Relaxed structures from a DFT study of CH2C adsorbed on Si-terminated C49-TiSi2(021) (axes a < c < b)

They can include metastable forms and reference structures, such as a clean host or a free molecule. Learned potentials proposed many of the starting structures, and made any amorphous part.

A slab (C2H2Si60Ti30), relaxed in rev-vdW-DF2 with the first 50 atoms held:
94
Lattice="11.7086 0 0 -1.6479 11.592 0 0 0 25" pbc="T T F"
Si 1.822 2.099 6
Si 10.859 4.418 6
Si 8.188 6.736 6
Si 5.517 9.055 6
Si 2.845 11.373 6
Si 8.806 2.053 6.371
Si 6.135 4.371 6.371
Si 3.464 6.689 6.371
Si 0.793 9.008 6.371
Si 9.83 11.326 6.371
Ti 7.108 0.096 7.026
Ti 4.437 2.414 7.026
Ti 1.766 4.732 7.026
Ti -0.906 7.051 7.026
Ti 8.132 9.369 7.026
Ti 11.299 2.226 7.299
Ti 8.627 4.544 7.299
Ti 5.956 6.863 7.299
Ti 3.285 9.181 7.299
Ti 0.614 11.499 7.299
Si 9.6 0.269 7.954
Si 6.929 2.587 7.954
Si 4.258 4.906 7.954
Si 1.586 7.224 7.954
Si -1.085 9.543 7.954
Si 4.876 0.222 8.325
Si 2.205 2.541 8.325
Si -0.466 4.859 8.325
Si 8.571 7.177 8.325
Si 5.9 9.496 8.325
Si 0.732 0.844 9.162
Si 9.77 3.162 9.162
Si 7.098 5.481 9.162
Si 4.427 7.799 9.162
Si 1.756 10.117 9.162
Si 7.717 0.797 9.533
Si 5.045 3.115 9.533
Si 2.374 5.434 9.533
Si -0.297 7.752 9.533
Si 8.74 10.07 9.533
Ti 3.347 1.158 10.188
Ti 0.676 3.477 10.188
Ti 9.713 5.795 10.188
Ti 7.042 8.114 10.188
Ti 4.371 10.432 10.188
Ti 10.209 0.97 10.46
Ti 7.538 3.289 10.46
Ti 4.866 5.607 10.46
Ti 2.195 7.926 10.46
Ti -0.476 10.244 10.46
Si 5.839 1.352 11.118
Si 3.171 3.652 11.13
Si 0.498 5.971 11.13
Si 9.555 8.29 11.118
Si 6.865 10.607 11.15
Si 1.16 1.331 11.517
Si 10.192 3.654 11.517
Si 7.51 5.958 11.509
Si 4.798 8.226 11.479
Si 2.171 10.593 11.509
Si 8.718 1.968 12.319
Si 6.04 4.27 12.325
Si 0.706 8.899 12.325
Si 9.758 11.227 12.319
Si 3.353 6.561 12.357
Si 3.924 1.817 12.807
Si 1.259 4.149 12.8
Si 10.284 6.459 12.807
Si 7.687 8.764 12.799
Si 4.924 11.162 12.799
Ti 11.262 2.183 13.338
Ti 8.569 4.503 13.34
Ti 0.581 11.436 13.34
Ti 5.89 6.835 13.362
Ti 3.267 9.111 13.362
Ti 6.458 2.067 13.606
Ti 3.795 4.34 13.582
Ti 1.092 6.686 13.582
Ti 10.174 9.003 13.606
Ti 7.534 11.379 13.565
Si 5.853 9.441 14.225
Si 4.778 0.158 14.375
Si 2.119 2.444 14.35
Si -0.549 4.76 14.35
Si 8.521 7.071 14.376
Si 8.893 2.164 14.634
Si 6.189 4.49 14.65
Si 0.903 9.077 14.65
Si 9.929 11.427 14.634
Si 3.498 6.728 14.742
C 4.696 8.111 14.922
C 5.378 8.894 16.001
H 6.17 8.401 16.578
H 4.779 9.611 16.578

A slab (C2H2Si60Ti30), relaxed in rev-vdW-DF2 with the first 50 atoms held:
94
Lattice="11.7086 0 0 -1.6479 11.592 0 0 0 25" pbc="T T F"
Si 1.822 2.099 6
Si 10.859 4.418 6
Si 8.188 6.736 6
Si 5.517 9.055 6
Si 2.845 11.373 6
Si 8.806 2.053 6.371
Si 6.135 4.371 6.371
Si 3.464 6.689 6.371
Si 0.793 9.008 6.371
Si 9.83 11.326 6.371
Ti 7.108 0.096 7.026
Ti 4.437 2.414 7.026
Ti 1.766 4.732 7.026
Ti -0.906 7.051 7.026
Ti 8.132 9.369 7.026
Ti 11.299 2.226 7.299
Ti 8.627 4.544 7.299
Ti 5.956 6.863 7.299
Ti 3.285 9.181 7.299
Ti 0.614 11.499 7.299
Si 9.6 0.269 7.954
Si 6.929 2.587 7.954
Si 4.258 4.906 7.954
Si 1.586 7.224 7.954
Si -1.085 9.543 7.954
Si 4.876 0.222 8.325
Si 2.205 2.541 8.325
Si -0.466 4.859 8.325
Si 8.571 7.177 8.325
Si 5.9 9.496 8.325
Si 0.732 0.844 9.162
Si 9.77 3.162 9.162
Si 7.098 5.481 9.162
Si 4.427 7.799 9.162
Si 1.756 10.117 9.162
Si 7.717 0.797 9.533
Si 5.045 3.115 9.533
Si 2.374 5.434 9.533
Si -0.297 7.752 9.533
Si 8.74 10.07 9.533
Ti 3.347 1.158 10.188
Ti 0.676 3.477 10.188
Ti 9.713 5.795 10.188
Ti 7.042 8.114 10.188
Ti 4.371 10.432 10.188
Ti 10.209 0.97 10.46
Ti 7.538 3.289 10.46
Ti 4.866 5.607 10.46
Ti 2.195 7.926 10.46
Ti -0.476 10.244 10.46
Si 5.844 1.336 11.128
Si 3.177 3.652 11.13
Si 0.499 5.971 11.145
Si 9.534 8.296 11.13
Si 6.866 10.61 11.128
Si 1.135 1.325 11.518
Si 10.164 3.616 11.511
Si 7.518 5.947 11.518
Si 4.85 8.283 11.517
Si 2.175 10.604 11.517
Si 8.692 1.921 12.318
Si 6.049 4.263 12.337
Si 3.379 6.589 12.323
Si 0.705 8.909 12.323
Si 9.736 11.226 12.337
Si 3.929 1.82 12.809
Si 1.269 4.137 12.777
Si 10.284 6.475 12.777
Si 7.615 8.783 12.809
Si 4.956 11.107 12.802
Ti 5.919 6.802 13.339
Ti 3.244 9.134 13.333
Ti 0.558 11.454 13.339
Ti 11.221 2.216 13.41
Ti 8.629 4.465 13.411
Ti 6.47 2.049 13.58
Ti 3.799 4.366 13.61
Ti 1.134 6.703 13.611
Ti 10.154 9.013 13.61
Ti 7.484 11.331 13.58
Si 2.141 2.433 14.342
Si 8.474 7.099 14.342
Si 4.808 0.125 14.356
Si -0.452 4.875 14.427
Si 5.813 9.415 14.356
Si 3.554 6.788 14.637
Si 0.878 9.111 14.637
Si 6.232 4.443 14.66
Si 9.888 11.432 14.66
Si 8.797 2.041 14.842
C 10.091 3.532 14.89
C 9.649 3.021 16.242
H 10.398 2.482 16.837
H 9.011 3.686 16.839

A slab (C2H2Si60Ti30), relaxed in rev-vdW-DF2 with the first 50 atoms held:
94
Lattice="11.7086 0 0 -1.6479 11.592 0 0 0 25" pbc="T T F"
Si 1.822 2.099 6
Si 10.859 4.418 6
Si 8.188 6.736 6
Si 5.517 9.055 6
Si 2.845 11.373 6
Si 8.806 2.053 6.371
Si 6.135 4.371 6.371
Si 3.464 6.689 6.371
Si 0.793 9.008 6.371
Si 9.83 11.326 6.371
Ti 7.108 0.096 7.026
Ti 4.437 2.414 7.026
Ti 1.766 4.732 7.026
Ti -0.906 7.051 7.026
Ti 8.132 9.369 7.026
Ti 11.299 2.226 7.299
Ti 8.627 4.544 7.299
Ti 5.956 6.863 7.299
Ti 3.285 9.181 7.299
Ti 0.614 11.499 7.299
Si 9.6 0.269 7.954
Si 6.929 2.587 7.954
Si 4.258 4.906 7.954
Si 1.586 7.224 7.954
Si -1.085 9.543 7.954
Si 4.876 0.222 8.325
Si 2.205 2.541 8.325
Si -0.466 4.859 8.325
Si 8.571 7.177 8.325
Si 5.9 9.496 8.325
Si 0.732 0.844 9.162
Si 9.77 3.162 9.162
Si 7.098 5.481 9.162
Si 4.427 7.799 9.162
Si 1.756 10.117 9.162
Si 7.717 0.797 9.533
Si 5.045 3.115 9.533
Si 2.374 5.434 9.533
Si -0.297 7.752 9.533
Si 8.74 10.07 9.533
Ti 3.347 1.158 10.188
Ti 0.676 3.477 10.188
Ti 9.713 5.795 10.188
Ti 7.042 8.114 10.188
Ti 4.371 10.432 10.188
Ti 10.209 0.97 10.46
Ti 7.538 3.289 10.46
Ti 4.866 5.607 10.46
Ti 2.195 7.926 10.46
Ti -0.476 10.244 10.46
Si 5.842 1.334 11.136
Si 3.19 3.65 11.124
Si 0.502 5.972 11.108
Si 9.538 8.297 11.129
Si 6.867 10.611 11.135
Si 1.146 1.311 11.511
Si 10.16 3.625 11.503
Si 7.499 5.945 11.517
Si 4.839 8.277 11.531
Si 2.172 10.593 11.508
Si 8.696 1.943 12.328
Si 3.389 6.598 12.348
Si 0.711 8.887 12.332
Si 9.737 11.207 12.321
Si 6.008 4.273 12.354
Si 1.262 4.09 12.695
Si 3.925 1.826 12.802
Si 10.29 6.492 12.799
Si 7.626 8.781 12.814
Si 4.952 11.108 12.815
Ti 11.243 2.16 13.327
Ti 0.573 11.429 13.319
Ti 8.587 4.506 13.369
Ti 5.912 6.806 13.37
Ti 3.227 9.155 13.358
Ti 6.444 2.065 13.622
Ti 1.159 6.588 13.585
Ti 10.17 9.003 13.615
Ti 7.492 11.329 13.609
Ti 3.672 4.393 13.661
Si -0.536 4.727 14.236
Si 2.096 2.363 14.314
Si 4.788 0.137 14.358
Si 8.502 7.085 14.366
Si 5.848 9.434 14.374
Si 8.866 2.139 14.648
Si 0.895 9.058 14.649
Si 9.925 11.418 14.637
Si 6.162 4.492 14.675
Si 3.592 6.915 14.779
C 2.419 5.521 15.033
C 1.128 5.383 15.668
H 0.924 4.382 16.085
H 0.76 6.166 16.346

A slab (C2H2Si60Ti30), relaxed in rev-vdW-DF2 with the first 50 atoms held:
94
Lattice="11.7086 0 0 -1.6479 11.592 0 0 0 25" pbc="T T F"
Si 1.822 2.099 6
Si 10.859 4.418 6
Si 8.188 6.736 6
Si 5.517 9.055 6
Si 2.845 11.373 6
Si 8.806 2.053 6.371
Si 6.135 4.371 6.371
Si 3.464 6.689 6.371
Si 0.793 9.008 6.371
Si 9.83 11.326 6.371
Ti 7.108 0.096 7.026
Ti 4.437 2.414 7.026
Ti 1.766 4.732 7.026
Ti -0.906 7.051 7.026
Ti 8.132 9.369 7.026
Ti 11.299 2.226 7.299
Ti 8.627 4.544 7.299
Ti 5.956 6.863 7.299
Ti 3.285 9.181 7.299
Ti 0.614 11.499 7.299
Si 9.6 0.269 7.954
Si 6.929 2.587 7.954
Si 4.258 4.906 7.954
Si 1.586 7.224 7.954
Si -1.085 9.543 7.954
Si 4.876 0.222 8.325
Si 2.205 2.541 8.325
Si -0.466 4.859 8.325
Si 8.571 7.177 8.325
Si 5.9 9.496 8.325
Si 0.732 0.844 9.162
Si 9.77 3.162 9.162
Si 7.098 5.481 9.162
Si 4.427 7.799 9.162
Si 1.756 10.117 9.162
Si 7.717 0.797 9.533
Si 5.045 3.115 9.533
Si 2.374 5.434 9.533
Si -0.297 7.752 9.533
Si 8.74 10.07 9.533
Ti 3.347 1.158 10.188
Ti 0.676 3.477 10.188
Ti 9.713 5.795 10.188
Ti 7.042 8.114 10.188
Ti 4.371 10.432 10.188
Ti 10.209 0.97 10.46
Ti 7.538 3.289 10.46
Ti 4.866 5.607 10.46
Ti 2.195 7.926 10.46
Ti -0.476 10.244 10.46
Si 5.847 1.336 11.128
Si 3.168 3.656 11.127
Si 0.502 5.971 11.136
Si 9.559 8.287 11.114
Si 6.852 10.603 11.158
Si 1.147 1.326 11.516
Si 10.187 3.64 11.516
Si 7.526 5.964 11.512
Si 4.827 8.271 11.513
Si 2.171 10.594 11.511
Si 8.715 1.946 12.325
Si 6.055 4.282 12.329
Si 3.367 6.582 12.337
Si 0.702 8.897 12.32
Si 9.733 11.222 12.324
Si 3.924 1.844 12.764
Si 1.263 4.147 12.81
Si 10.296 6.459 12.809
Si 7.665 8.735 12.759
Si 4.926 11.108 12.829
Ti 11.258 2.177 13.346
Ti 8.584 4.492 13.345
Ti 5.915 6.819 13.338
Ti 0.566 11.451 13.336
Ti 3.231 9.146 13.39
Ti 6.448 2.061 13.611
Ti 3.804 4.36 13.574
Ti 1.123 6.682 13.595
Ti 10.163 9.003 13.61
Ti 7.49 11.331 13.627
Si 4.723 0.184 14.346
Si 2.143 2.438 14.349
Si 5.962 9.368 14.316
Si -0.544 4.767 14.357
Si 8.52 7.066 14.369
Si 8.887 2.151 14.636
Si 0.891 9.076 14.638
Si 9.91 11.423 14.636
Si 6.205 4.482 14.655
Si 3.57 6.697 14.698
C 4.56 8.308 15.061
C 3.785 9.141 15.901
H 4.163 10.11 16.246
H 2.956 8.736 16.49

A slab (C2H2Si60Ti30), relaxed in rev-vdW-DF2 with the first 50 atoms held:
94
Lattice="11.7086 0 0 -1.6479 11.592 0 0 0 25" pbc="T T F"
Si 1.822 2.099 6
Si 10.859 4.418 6
Si 8.188 6.736 6
Si 5.517 9.055 6
Si 2.845 11.373 6
Si 8.806 2.053 6.371
Si 6.135 4.371 6.371
Si 3.464 6.689 6.371
Si 0.793 9.008 6.371
Si 9.83 11.326 6.371
Ti 7.108 0.096 7.026
Ti 4.437 2.414 7.026
Ti 1.766 4.732 7.026
Ti -0.906 7.051 7.026
Ti 8.132 9.369 7.026
Ti 11.299 2.226 7.299
Ti 8.627 4.544 7.299
Ti 5.956 6.863 7.299
Ti 3.285 9.181 7.299
Ti 0.614 11.499 7.299
Si 9.6 0.269 7.954
Si 6.929 2.587 7.954
Si 4.258 4.906 7.954
Si 1.586 7.224 7.954
Si -1.085 9.543 7.954
Si 4.876 0.222 8.325
Si 2.205 2.541 8.325
Si -0.466 4.859 8.325
Si 8.571 7.177 8.325
Si 5.9 9.496 8.325
Si 0.732 0.844 9.162
Si 9.77 3.162 9.162
Si 7.098 5.481 9.162
Si 4.427 7.799 9.162
Si 1.756 10.117 9.162
Si 7.717 0.797 9.533
Si 5.045 3.115 9.533
Si 2.374 5.434 9.533
Si -0.297 7.752 9.533
Si 8.74 10.07 9.533
Ti 3.347 1.158 10.188
Ti 0.676 3.477 10.188
Ti 9.713 5.795 10.188
Ti 7.042 8.114 10.188
Ti 4.371 10.432 10.188
Ti 10.209 0.97 10.46
Ti 7.538 3.289 10.46
Ti 4.866 5.607 10.46
Ti 2.195 7.926 10.46
Ti -0.476 10.244 10.46
Si 5.843 1.334 11.137
Si 3.167 3.653 11.139
Si 0.498 5.971 11.138
Si 9.537 8.293 11.132
Si 6.868 10.613 11.132
Si 1.14 1.316 11.515
Si 10.181 3.636 11.514
Si 7.513 5.96 11.515
Si 4.841 8.281 11.512
Si 2.173 10.594 11.513
Si 8.702 1.935 12.332
Si 6.035 4.267 12.318
Si 3.371 6.588 12.327
Si 0.701 8.899 12.321
Si 9.745 11.202 12.315
Si 3.918 1.827 12.816
Si 1.243 4.141 12.817
Si 10.291 6.46 12.815
Si 7.622 8.776 12.81
Si 4.951 11.098 12.82
Ti 8.587 4.508 13.343
Ti 5.905 6.812 13.329
Ti 3.238 9.13 13.34
Ti 0.582 11.458 13.329
Ti 11.227 2.164 13.382
Ti 6.446 2.067 13.613
Ti 3.781 4.368 13.613
Ti 1.114 6.693 13.607
Ti 10.152 9.022 13.584
Ti 7.527 11.304 13.608
Si 4.805 0.139 14.361
Si 2.117 2.432 14.357
Si -0.563 4.773 14.367
Si 8.503 7.098 14.36
Si 5.833 9.41 14.366
Si 6.194 4.497 14.628
Si 3.547 6.786 14.64
Si 0.876 9.107 14.637
Si 8.823 2.182 14.699
Si 9.961 11.284 14.821
C 10.295 1.1 15.03
C 10.971 0.685 16.32
H -0.067 1.422 16.779
H 10.371 0.117 17.044
